Relaxed structures: Ni8Au

One point defect at a time was put into Ni8Au: Ni vacancy (next to 2 Au and 10 Ni); Au-on-Ni antisite (next to 2 Au and 10 Ni). The perfect cell has 27 atoms. Its lattice was held, and the atoms relaxed.

Ni8Au (I4/mmm), spin-polarized, relaxed in PBEsol:
{"group": "I4/mmm", "cell": {"a": 7.536, "c": 3.533}, "sites": [["Au", "2a", 0, 0, 0], ["Ni", "8h", 0.1742, 0.1742, 0.5], ["Ni", "8i", 0, 0.3405, 0]]}

A neutral Ni vacancy (next to 2 Au and 10 Ni) in Ni8Au (I4/mmm), 27-atom cell, spin-polarized, relaxed in PBEsol:
{"group": "Fmm2", "cell": {"a": 10.599, "b": 10.658, "c": 10.658}, "sites": [["Au", "4a", 0, 0, 0.0022], ["Au", "8d", 0.1575, 0, 0.4927], ["Ni", "4a", 0, 0, 0.6736], ["Ni", "8c", 0, 0.168, 0.1738], ["Ni", "8c", 0, 0.1691, 0.8295], ["Ni", "8c", 0, 0.1802, 0.5008], ["Ni", "8d", 0.1652, 0, 0.1774], ["Ni", "8d", 0.168, 0, 0.8267], ["Ni", "16e", 0.166, 0.1722, 0.3291], ["Ni", "16e", 0.1667, 0.1689, 0.6688], ["Ni", "16e", 0.1691, 0.1712, 0.0012]]}

A neutral Ni vacancy (next to 2 Au and 10 Ni) in Ni8Au (I4/mmm), 27-atom cell, spin-polarized, relaxed in r2SCAN (doubtful):
{"group": "Fmm2", "cell": {"a": 10.647, "b": 10.724, "c": 10.724}, "sites": [["Au", "4a", 0, 0, 0.0021], ["Au", "8d", 0.1579, 0, 0.4929], ["Ni", "4a", 0, 0, 0.6744], ["Ni", "8c", 0, 0.1682, 0.1734], ["Ni", "8c", 0, 0.1708, 0.8294], ["Ni", "8c", 0, 0.1801, 0.5004], ["Ni", "8d", 0.1656, 0, 0.1774], ["Ni", "8d", 0.1687, 0, 0.8252], ["Ni", "16e", 0.166, 0.1721, 0.3294], ["Ni", "16e", 0.1666, 0.1691, 0.6689], ["Ni", "16e", 0.1691, 0.1718, 0.0017]]}

A neutral Au-on-Ni antisite (next to 2 Au and 10 Ni) in Ni8Au (I4/mmm), 27-atom cell, spin-polarized, relaxed in PBEsol:
{"group": "Fmm2", "cell": {"a": 10.599, "b": 10.658, "c": 10.658}, "sites": [["Au", "4a", 0, 0, 0.0004], ["Au", "4a", 0, 0, 0.3248], ["Au", "8d", 0.1711, 0, 0.5033], ["Ni", "4a", 0, 0, 0.6744], ["Ni", "8c", 0, 0.1705, 0.8304], ["Ni", "8c", 0, 0.1738, 0.502], ["Ni", "8c", 0, 0.1755, 0.1658], ["Ni", "8d", 0.1656, 0, 0.826], ["Ni", "8d", 0.1712, 0, 0.1706], ["Ni", "16e", 0.1659, 0.1751, 0.0002], ["Ni", "16e", 0.1667, 0.1703, 0.6706], ["Ni", "16e", 0.17, 0.1725, 0.3302]]}

A neutral Au-on-Ni antisite (next to 2 Au and 10 Ni) in Ni8Au (I4/mmm), 27-atom cell, spin-polarized, relaxed in r2SCAN (doubtful):
{"group": "Fmm2", "cell": {"a": 10.647, "b": 10.724, "c": 10.724}, "sites": [["Au", "4a", 0, 0, 0.0005], ["Au", "4a", 0, 0, 0.3244], ["Au", "8d", 0.1712, 0, 0.5034], ["Ni", "4a", 0, 0, 0.6753], ["Ni", "8c", 0, 0.1705, 0.8303], ["Ni", "8c", 0, 0.1749, 0.5026], ["Ni", "8c", 0, 0.1763, 0.1653], ["Ni", "8d", 0.1657, 0, 0.8253], ["Ni", "8d", 0.1717, 0, 0.1712], ["Ni", "16e", 0.1658, 0.1759, 0], ["Ni", "16e", 0.1667, 0.1704, 0.6708], ["Ni", "16e", 0.1704, 0.1728, 0.3301]]}
